Relaxed surfaces of Ti6Sn2C (Fm-3m)

Miller indices refer to the conventional cell with roughly a = 8.4 Å. A slab's termination, or an adsorbate's site, needn't be the most stable one. Unless it was free, the lattice is the bulk crystal's, which may come from another functional.

A (100) slab (3 C, 6 Sn and 18 Ti atoms), relaxed in r2SCAN with the first 9 atoms held:
27
Lattice="5.9172 0 0 0 5.9172 0 0 0 25.2104" pbc="T T F"
Ti 1.444 1.444 11.534
Ti 4.473 1.444 11.534
C 2.959 2.959 11.534
Ti 1.444 4.473 11.534
Ti 4.473 4.473 11.534
Ti 0 0 13.576
Sn 2.959 0 13.626
Sn 0 2.959 13.626
Ti 2.959 2.959 13.676
C 0 0 7.207
Ti 1.458 1.458 7.431
Ti 4.459 1.458 7.431
Ti 1.458 4.459 7.431
Ti 4.459 4.459 7.431
Sn 2.959 0 9.437
Sn 0 2.959 9.437
Ti 2.959 2.959 9.415
Ti 0 0 9.485
C 0 0 15.695
Ti 1.521 1.521 15.719
Ti 4.396 1.521 15.719
Ti 1.521 4.396 15.719
Ti 4.396 4.396 15.719
Ti 0 0 17.728
Ti 2.959 2.959 17.696
Sn 2.959 0 17.829
Sn 0 2.959 17.829

A (111) slab (3 C, 6 Sn and 18 Ti atoms), relaxed in r2SCAN:
27
Lattice="5.9172 0 0 -2.9586 5.1244 0 0 0 26.8363" pbc="T T F"
Sn 2.959 1.708 7.082
Ti 0 1.699 7.465
Ti -1.487 4.275 7.465
Ti 1.487 4.275 7.465
C 0 0 8.629
Ti 1.551 0.896 9.78
Ti 4.366 0.896 9.78
Ti 2.959 3.333 9.78
Sn 0 3.416 9.83
Sn 0 0 12.169
Ti 2.959 0.052 12.207
Ti 1.524 2.536 12.207
Ti 4.393 2.536 12.207
C 0 3.416 13.418
Ti 0 1.657 14.629
Ti -1.524 4.296 14.629
Ti 1.524 4.296 14.629
Sn 2.959 1.708 14.667
Sn 0 3.416 17.006
Ti 1.408 0.813 17.057
Ti 4.51 0.813 17.057
Ti 2.959 3.499 17.057
C 2.959 1.708 18.208
Ti 2.959 0.009 19.372
Ti 1.487 2.558 19.372
Ti 4.43 2.558 19.372
Sn 0 0 19.754

A (221) slab (8 C, 16 Sn and 48 Ti atoms), relaxed in r2SCAN:
72
Lattice="5.9172 0 0 0 17.7515 0 0 0 27.3192" pbc="T T F"
Ti 1.445 17.341 7.651
Ti 4.472 17.341 7.651
Sn 2.959 2.111 7.874
Ti 0 1.988 8.238
Ti 1.475 4.432 8.929
Ti 4.443 4.432 8.929
C 0 0.01 8.972
Sn 0 6.994 9.197
Sn 2.959 15.663 9.404
Ti 0 15.704 9.455
Ti 2.959 6.884 9.597
Ti 1.583 0.582 10.22
Ti 4.334 0.582 10.22
C 2.959 4.948 10.259
Ti 1.479 9.342 10.271
Ti 4.438 9.342 10.271
Sn 2.959 11.864 10.577
Ti 2.959 2.924 10.899
Ti 0 11.846 10.88
Sn 0 2.965 10.986
Ti 1.465 14.272 11.529
Ti 4.452 14.272 11.529
Ti 1.397 5.48 11.604
Ti 4.52 5.48 11.604
C 0 9.884 11.58
Ti 0 7.838 12.223
Sn 0 16.785 12.209
Sn 2.959 7.867 12.338
Ti 2.959 16.792 12.252
Ti 1.563 10.39 12.93
Ti 4.355 10.39 12.93
C 2.959 14.783 12.922
Ti 1.535 1.441 12.991
Ti 4.383 1.441 12.991
Ti 2.959 12.767 13.56
Sn 2.959 3.97 13.667
Sn 0 12.795 13.652
Ti 0 3.999 13.759
Ti 1.424 15.325 14.329
Ti 4.493 15.325 14.329
C 0 1.982 14.397
Ti 1.396 6.376 14.389
Ti 4.521 6.376 14.389
Sn 0 8.898 14.981
Ti 2.959 8.928 15.096
Ti 0 17.724 15.067
Sn 2.959 17.732 15.11
C 2.959 6.882 15.74
Ti 1.562 11.285 15.715
Ti 4.356 11.285 15.715
Ti 1.493 2.493 15.79
Ti 4.424 2.493 15.79
Sn 2.959 13.801 16.333
Ti 2.959 4.919 16.439
Ti 0 13.841 16.42
Sn 0 4.902 16.742
Ti 1.48 7.424 17.048
Ti 4.437 7.424 17.048
C 0 11.817 17.06
Ti 1.376 16.184 17.099
Ti 4.541 16.184 17.099
Ti 0 9.881 17.722
Sn 0 1.103 17.916
Ti 2.959 1.061 17.864
Sn 2.959 9.771 18.122
C 2.959 16.755 18.347
Ti 1.484 12.333 18.39
Ti 4.433 12.333 18.39
Ti 2.959 14.777 19.081
Sn 0 14.654 19.446
Ti 1.514 17.176 19.669
Ti 4.403 17.176 19.669

A (211) slab (6 C, 12 Sn and 36 Ti atoms), relaxed in r2SCAN with the first 27 atoms held:
54
Lattice="5.9172 0 0 0 14.4941 0 0 0 25.8644" pbc="T T F"
Ti 1.515 3.595 10.766
Ti 4.402 3.595 10.766
Ti 1.444 10.9 10.807
Ti 4.473 10.9 10.807
Sn 0 1.208 11.641
Ti 2.959 1.237 11.6
C 0 4.831 11.641
Sn 0 8.455 11.641
Ti 2.959 8.426 11.682
Ti 1.515 6.068 12.515
Ti 4.402 6.068 12.515
Ti 1.444 13.257 12.474
Ti 4.473 13.257 12.474
C 2.959 0 13.349
Sn 2.959 3.624 13.349
Ti 0 10.9 13.308
Sn 2.959 10.871 13.349
Ti 0 3.595 13.39
Ti 1.444 1.237 14.224
Ti 4.473 1.237 14.224
Ti 1.515 8.426 14.183
Ti 4.402 8.426 14.183
Ti 2.959 6.068 15.016
Sn 0 6.039 15.057
C 0 9.663 15.057
Sn 0 13.286 15.057
Ti 2.959 13.257 15.098
Ti 1.48 13.287 7.596
Ti 4.437 13.287 7.596
Sn 0 10.749 7.988
C 0 0.08 8.117
Ti 2.959 10.873 8.307
Ti 1.472 1.145 9.129
Ti 4.445 1.145 9.129
Ti 1.484 8.473 9.162
Ti 4.433 8.473 9.162
Sn 2.959 5.957 9.668
Ti 0 13.205 9.945
Ti 0 6.011 9.988
C 2.959 9.664 9.951
Sn 2.959 13.283 9.996
Ti 1.417 3.563 15.885
Ti 4.5 3.563 15.885
Ti 1.488 10.82 15.886
Ti 4.43 10.82 15.886
Ti 0 1.306 16.726
C 2.959 4.796 16.714
Ti 0 8.437 16.69
Sn 2.959 1.152 16.76
Sn 2.959 8.527 17.043
Ti 1.506 5.991 17.549
Ti 4.411 5.991 17.549
Ti 2.959 3.504 18.284
Sn 0 3.71 18.564

A (511) slab (7 C, 14 Sn and 42 Ti atoms), relaxed in r2SCAN with the first 28 atoms held:
63
Lattice="5.9172 0 0 -2.9586 15.3733 0 0 0 26.8363" pbc="T T F"
C 0 5.694 11.022
Ti 1.515 7.151 11.434
Ti 4.402 7.151 11.434
Sn 0 14.804 11.424
Ti 2.959 14.79 11.473
Sn 0 2.278 12.23
Ti 2.959 2.291 12.181
Ti -1.515 9.93 12.22
Ti 1.515 9.93 12.22
C 0 11.388 12.632
Sn 2.959 5.124 13.035
Ti -1.515 12.845 13.045
Ti 1.515 12.845 13.045
Ti 0 5.111 13.083
Ti 1.444 0.251 13.83
Ti 4.473 0.251 13.83
Sn 0 7.971 13.84
Ti 2.959 7.985 13.792
C 2.959 1.708 14.243
Sn 2.959 10.818 14.645
Ti 1.444 3.166 14.655
Ti 4.473 3.166 14.655
Ti 0 10.805 14.694
Ti 1.444 5.944 15.441
Ti 4.473 5.944 15.441
Ti 2.959 13.679 15.402
Sn 0 13.665 15.451
C 2.959 7.402 15.853
Sn 2.959 0.467 7.339
Ti 0 0.754 7.544
Sn 0 3.468 8.207
Ti 2.959 3.368 8.299
Sn 2.959 6.241 8.986
Ti 0 6.264 9.082
Ti -1.481 14.015 9.055
Ti 1.481 14.015 9.055
C 0 0.034 9.436
Ti 1.536 1.483 9.841
Ti 4.382 1.483 9.841
Sn 0 9.09 9.792
Ti 2.959 9.007 9.914
Sn 2.959 11.935 10.509
Ti 1.528 4.242 10.622
Ti 4.39 4.242 10.622
Ti 0 11.85 10.598
Sn 0 1.139 16.248
Ti -1.468 8.834 16.245
Ti 1.468 8.834 16.245
Ti 2.959 1.099 16.258
Ti 0 4.029 17.003
Sn 2.959 3.961 16.991
Ti -1.511 11.726 17.018
Ti 1.511 11.726 17.018
C 2.959 13.08 17.604
Ti 2.959 6.827 17.809
Ti -1.492 14.531 17.784
Ti 1.492 14.531 17.784
Sn 0 6.987 18.058
Ti 1.481 2.005 18.557
Ti 4.436 2.005 18.557
C 0 3.347 19.172
Ti 1.487 4.734 19.258
Ti 4.43 4.734 19.258

A (311) slab (5 C, 10 Sn and 30 Ti atoms), relaxed in r2SCAN with the first 14 atoms held:
45
Lattice="5.9172 0 0 -2.9586 9.8125 0 0 0 27.376" pbc="T T F"
Sn 2.959 4.46 12.411
Ti -1.515 9.334 12.396
Ti 1.515 9.334 12.396
Ti 0 4.439 12.457
C 2.959 0.892 13.042
Ti 2.959 7.158 13.627
Ti 1.444 2.262 13.688
Ti 4.473 2.262 13.688
Sn 0 7.136 13.673
Sn 0 0 14.934
Ti -1.444 4.874 14.919
Ti 1.444 4.874 14.919
Ti 0 9.791 14.98
C 2.959 6.244 15.565
Ti -1.462 8.512 7.607
Ti 1.462 8.512 7.607
C 0 0.045 7.893
Sn 2.959 6.106 8.378
Ti 0 6.195 8.649
Ti 1.481 1.273 8.695
Ti 4.436 1.273 8.695
Ti 1.505 3.999 9.881
Ti 4.412 3.999 9.881
Ti 2.959 8.86 9.943
Sn 0 8.909 9.969
C 0 5.329 10.497
Sn 0 1.78 11.13
Ti 2.959 1.828 11.134
Ti -1.54 6.685 11.113
Ti 1.54 6.685 11.113
Ti 0 2.707 16.111
Sn 2.959 2.711 16.191
Ti -1.436 7.606 16.221
Ti 1.436 7.606 16.221
Ti 1.541 0.435 17.413
Ti 4.376 0.435 17.413
Ti 2.959 5.479 17.497
Sn 0 5.38 17.569
C 0 1.795 18.039
Ti 1.472 3.103 18.65
Ti 4.445 3.103 18.65
Sn 2.959 8.058 18.721
Ti 0 8.19 18.653
Ti 0 0.803 19.807
Sn 2.959 1.04 20.052

A (331) slab (6 C, 12 Sn and 36 Ti atoms), relaxed in r2SCAN:
54
Lattice="5.9172 0 0 2.9586 12.8962 0 0 0 27.2477" pbc="T T F"
Ti 4.406 12.598 7.656
Ti 7.428 12.598 7.656
Sn 2.959 2.186 8.139
Ti 5.917 2.022 8.48
C 2.959 12.877 9.013
Sn 5.917 10.74 9.221
Ti 2.959 10.783 9.287
Ti 1.479 4.384 9.432
Ti 4.438 4.384 9.432
Sn 5.917 6.848 10.01
Ti 1.585 0.419 10.314
Ti 4.332 0.419 10.314
Ti 2.959 6.808 10.297
C 2.959 4.788 10.796
Ti 2.959 2.687 11.241
Ti 4.422 9.142 11.197
Ti 7.413 9.142 11.197
Sn 5.917 2.7 11.316
Sn 2.959 11.565 12.139
Ti 1.397 5.116 12.205
Ti 4.52 5.116 12.205
Ti 5.917 11.563 12.169
C 5.917 9.501 12.637
Sn 2.959 7.442 13.147
Ti 5.917 7.431 13.061
Ti 1.538 0.983 13.153
Ti 4.379 0.983 13.153
Sn 2.959 3.418 14.101
Ti 4.379 9.877 14.094
Ti 7.456 9.877 14.094
Ti 5.917 3.429 14.187
C 5.917 1.359 14.611
Ti 1.397 5.743 15.042
Ti 4.52 5.743 15.042
Ti 2.959 12.193 15.079
Sn 5.917 12.191 15.109
Sn 5.917 8.16 15.932
Ti 2.959 8.173 16.007
Ti 1.495 1.718 16.05
Ti 4.422 1.718 16.05
C 2.959 6.072 16.452
Ti 4.332 10.441 16.933
Ti 7.502 10.441 16.933
Ti 2.959 4.052 16.95
Sn 5.917 4.012 17.238
Ti 4.438 6.476 17.815
Ti 7.396 6.476 17.815
Ti 2.959 0.076 17.96
Sn 5.917 0.12 18.026
C 5.917 10.879 18.234
Ti 5.917 8.838 18.768
Sn 2.959 8.674 19.109
Ti 4.47 11.158 19.591
Ti 7.365 11.158 19.591

A (511) slab (7 C, 14 Sn and 42 Ti atoms), relaxed in r2SCAN:
63
Lattice="5.9172 0 0 -2.9586 15.3733 0 0 0 25.2645" pbc="T T F"
Sn 2.959 0.407 7.367
Ti 0 0.681 7.557
Ti -1.442 8.376 7.573
Ti 1.442 8.376 7.573
C 2.959 9.716 7.703
Sn 0 3.4 8.173
Ti 2.959 3.283 8.259
Ti -1.475 11.062 8.307
Ti 1.475 11.062 8.307
Sn 2.959 6.241 8.85
Ti 0 6.143 8.956
Ti -1.477 13.91 9.04
Ti 1.477 13.91 9.04
C 2.959 15.353 9.439
Ti 1.524 1.463 9.825
Ti 4.393 1.463 9.825
Sn 0 9.105 9.878
Ti 2.959 9.101 9.893
Ti 1.537 4.241 10.566
Ti 4.38 4.241 10.566
Ti 0 11.999 10.602
Sn 2.959 11.951 10.626
C 0 5.688 10.974
Ti 1.543 7.109 11.373
Ti 4.374 7.109 11.373
Sn 0 14.829 11.449
Ti 2.959 14.795 11.502
Sn 0 2.288 12.228
Ti 2.959 2.294 12.236
Ti -1.505 9.926 12.227
Ti 1.505 9.926 12.227
C 0 11.388 12.632
Ti 0 5.108 13.028
Sn 2.959 5.114 13.036
Ti -1.505 12.849 13.038
Ti 1.505 12.849 13.038
Sn 0 7.946 13.815
Ti 2.959 7.98 13.763
Ti 1.415 0.293 13.891
Ti 4.502 0.293 13.891
C 2.959 1.714 14.29
Sn 2.959 10.824 14.638
Ti 1.422 3.161 14.699
Ti 4.496 3.161 14.699
Ti 0 10.777 14.662
Ti 1.435 5.939 15.44
Ti 4.482 5.939 15.44
Sn 0 13.67 15.387
Ti 2.959 13.674 15.372
C 2.959 7.422 15.825
Ti -1.477 8.865 16.224
Ti 1.477 8.865 16.224
Ti 2.959 1.259 16.308
Sn 0 1.161 16.414
Ti 0 4.119 17.006
Ti -1.475 11.713 16.958
Ti 1.475 11.713 16.958
Sn 2.959 4.002 17.092
C 2.959 13.059 17.561
Ti 2.959 6.721 17.708
Ti -1.442 14.4 17.692
Ti 1.442 14.4 17.692
Sn 0 6.995 17.897

A (110) slab (4 C, 8 Sn and 24 Ti atoms), relaxed in r2SCAN:
36
Lattice="5.9172 0 0 0 8.3682 0 0 0 26.6053" pbc="T T F"
Ti 1.437 0 7.648
Ti 4.48 0 7.648
Sn 2.959 2.206 8.731
Sn 2.959 6.162 8.731
Ti 0 2.14 8.875
Ti 0 6.228 8.875
C 0 0 9.032
Ti 1.468 4.184 10.319
Ti 4.449 4.184 10.319
Ti 1.588 0 10.396
Ti 4.329 0 10.396
Sn 0 2.071 11.818
Ti 2.959 2.073 11.815
C 2.959 4.184 11.82
Sn 0 6.297 11.818
Ti 2.959 6.295 11.815
Ti 1.536 0 13.273
Ti 4.381 0 13.273
Ti 1.422 4.184 13.332
Ti 4.495 4.184 13.332
C 0 0 14.785
Ti 0 2.111 14.791
Sn 2.959 2.113 14.788
Ti 0 6.257 14.791
Sn 2.959 6.255 14.788
Ti 1.37 4.184 16.209
Ti 4.547 4.184 16.209
Ti 1.491 0 16.286
Ti 4.427 0 16.286
C 2.959 4.184 17.573
Ti 2.959 2.044 17.731
Ti 2.959 6.324 17.731
Sn 0 1.978 17.874
Sn 0 6.39 17.874
Ti 1.522 4.184 18.957
Ti 4.396 4.184 18.957

A (211) slab (6 C, 12 Sn and 36 Ti atoms), relaxed in r2SCAN:
54
Lattice="5.9172 0 0 0 14.4941 0 0 0 24.9898" pbc="T T F"
Ti 1.486 13.213 7.671
Ti 4.431 13.213 7.671
Sn 0 10.722 7.974
Sn 0 3.493 8.188
C 0 14.464 8.245
Ti 2.959 3.592 8.342
Ti 2.959 10.837 8.328
Ti 1.535 1.144 9.083
Ti 4.382 1.144 9.083
Ti 1.463 8.482 9.152
Ti 4.454 8.482 9.152
Ti 0 5.925 9.818
Sn 2.959 6.06 9.774
C 2.959 9.628 9.985
Ti 0 13.142 10.038
Sn 2.959 13.27 10.089
Ti 1.534 3.587 10.726
Ti 4.384 3.587 10.726
Ti 1.414 10.862 10.779
Ti 4.504 10.862 10.779
Sn 0 1.173 11.619
C 0 4.826 11.566
Ti 2.959 1.267 11.7
Sn 0 8.429 11.658
Ti 2.959 8.391 11.722
Ti 1.529 6.047 12.41
Ti 4.388 6.047 12.41
Ti 1.429 13.278 12.58
Ti 4.488 13.278 12.58
Ti 0 3.565 13.29
Ti 0 10.934 13.268
Sn 2.959 10.896 13.332
C 2.959 0.006 13.424
Sn 2.959 3.658 13.371
Ti 1.545 8.464 14.21
Ti 4.372 8.464 14.21
Ti 1.425 1.244 14.264
Ti 4.492 1.244 14.264
Sn 0 6.055 14.901
Ti 2.959 6.183 14.952
C 0 9.697 15.005
Sn 0 13.265 15.216
Ti 2.959 13.401 15.172
Ti 1.495 10.844 15.838
Ti 4.422 10.844 15.838
Ti 1.423 3.687 15.907
Ti 4.494 3.687 15.907
Ti 0 1.239 16.648
C 2.959 4.861 16.745
Ti 0 8.488 16.661
Sn 2.959 1.339 16.802
Sn 2.959 8.603 17.016
Ti 1.473 6.113 17.319
Ti 4.445 6.113 17.319
